Relaxed structures from a DFT study of N on O's site in amorphous InGaZnO4

They can include metastable forms and reference structures, such as a clean host or a free molecule. Learned potentials proposed many of the starting structures, and made any amorphous part.

A periodic cell (Ga24In24NO95Zn24, charge -1), relaxed in HSE06:
168
Lattice="12.747 0 0 0 12.747 0 0 0 12.747" pbc="T T T"
O 2.781 4.421 0.029
In 8.68 1.848 0.12
O 6.813 2.972 0.103
O 9.971 3.466 0.208
O 3.806 7.114 0.158
In 7.046 10.191 0.161
O 10.445 6.979 0.315
O 8.241 12.29 0.268
O 6.78 5.766 0.353
Zn 5.063 2.093 0.511
O 6.017 8.391 0.577
Ga 9.991 11.532 0.55
O 11.289 0.103 0.679
O 9.05 9.657 0.679
In 3.355 11.662 0.665
In 0.069 3.165 0.77
O 1.024 6.689 1.145
O 1.533 12.645 1.107
Zn 3.893 8.749 1.3
O 12.591 10.303 1.441
O 3.963 0.835 1.555
Zn 6.973 7.149 1.703
Zn 3.314 4.028 1.834
Zn 6.695 4.299 1.787
Zn 10.089 4.002 2.034
O 1.704 2.956 2.075
Ga 10.353 6.97 2.13
Zn 12.453 12.204 2.146
O 8.216 1.711 2.169
O 5.065 3.285 2.174
O 11.525 2.686 2.338
Ga 2.164 1.186 2.356
O 7.038 10.401 2.377
O 3.892 10.473 2.427
O 9.668 11.481 2.517
In 7.806 12.483 2.483
O 11.235 5.483 2.639
O 8.563 7.315 2.719
In 8.983 9.441 2.848
O 8.318 4.425 2.9
O 10.941 8.496 2.948
O 3.461 7.775 2.967
In 1.531 6.873 3.121
Ga 12.409 9.561 3.095
O 6.192 6.102 3.24
Zn 5.051 1.63 3.272
Ga 5.482 10.681 3.336
O 0.57 0.838 3.416
O 3.003 5.18 3.473
O 5.925 12.487 3.605
Ga 4.461 6.427 3.724
O 1.144 8.839 3.933
O 3.176 1.628 4.006
Ga 11.92 2.143 4.04
O 11.994 11.126 3.961
In 8.4 2.578 4.09
Zn 2.977 9.681 4.148
Ga 8.018 5.903 4.182
O 8.379 0.293 4.576
In 10.087 11.759 4.644
In 11.415 5.23 4.689
O 5.106 9.563 4.721
O 6.456 2.071 4.833
O 10.233 3.317 4.778
In 2.297 3.548 4.755
O 0.473 6.349 4.841
O 9.014 9.859 4.866
Zn 0.411 12.36 4.903
O 0.206 3.447 4.95
O 9.693 6.406 4.963
O 2.38 11.569 5.003
O 11.254 0.795 5.129
Ga 6.654 0.244 5.394
Ga 3.225 0.415 5.417
O 7.654 4.563 5.536
O 4.473 6.925 5.471
O 7.371 7.266 5.845
O 4.037 3.631 5.895
Zn 5.931 3.622 5.894
Ga 5.749 8.245 5.862
O 4.861 12.697 6.048
In 9.523 8.195 6.063
O 11.567 8.947 6.144
In 0.581 7.921 6.174
O 2.241 1.377 6.638
Zn 9.582 3.861 6.629
Zn 3.798 5.546 6.638
O 2.234 9.108 6.638
O 1.88 4.474 6.779
O 11.406 4.927 6.849
Zn 1.868 10.946 6.813
O 10.138 11.704 6.772
O 0.185 12.035 6.817
Ga 0.172 3.838 7
Ga 7.353 5.771 7.11
O 7.133 12.243 7.104
Zn 11.715 10.541 7.157
In 10.873 0.887 7.272
O 5.694 5.019 7.354
O 9.294 2.142 7.573
O 12.533 2.132 7.581
O 5.534 8.902 7.551
Ga 8.597 11.325 7.718
O 8.399 9.496 7.833
In 3.198 2.885 7.881
Ga 1.048 0.621 7.977
O 10.135 7.244 7.968
O 8.655 4.808 8.086
In 5.229 12.367 8.062
O 3.42 6.865 8.175
In 3.603 8.929 8.249
O 0.338 7.173 8.279
O 4.763 1.615 8.426
Ga 11.58 5.984 8.476
O 2.209 11.928 8.454
O 7.016 6.821 8.816
O 0.156 4.497 8.91
Zn 9.97 8.976 8.927
In 1.845 5.729 9.134
O 11.646 9.96 9.052
O 11.918 0.318 9.213
In 5.069 5.871 9.185
O 4.607 10.741 9.205
O 1.754 1.798 9.326
N 3.45 4.381 9.321
In 6.81 8.89 9.312
O 9.361 11.732 9.341
In 8.751 2.873 9.454
In 8.913 6.325 9.617
Zn 0.28 8.563 9.752
O 2.158 9.377 9.764
In 12.575 2.519 9.875
O 6.73 3.266 9.989
Ga 11.214 11.541 10.037
O 6.13 0.137 10.118
Ga 5.556 1.907 10.056
Ga 2.064 11.217 10.139
O 10.703 3.171 10.169
O 10.911 6.004 10.237
O 8.874 8.298 10.433
O 5.071 7.926 10.514
Zn 8.069 12.29 10.68
O 6.919 10.434 10.773
O 8.662 1.356 10.906
Ga 5.175 11.445 10.858
O 8.641 4.786 11.001
O 1.862 6.79 10.974
Zn 2.526 1.338 11.062
O 0.474 11.357 11.096
Zn 3.706 4.041 11.163
O 5.383 5.29 11.163
Zn 3.164 8.388 11.24
O 3.239 12.206 11.198
O 4.301 2.151 11.44
Ga 10.56 4.485 11.473
Ga 6.956 4.365 11.626
O 12.334 8.429 11.578
O 10.526 10.847 11.62
O 0.667 1.923 11.832
In 10.241 8.737 11.951
O 12.308 4.686 12.235
Ga 5.494 6.928 12.151
Zn 0.138 0.087 12.329
Zn 12.306 6.629 12.467
Zn 0.658 9.811 12.55
Ga 2.263 6.145 12.652
O 2.657 9.697 12.685
O 5.29 11.317 12.679
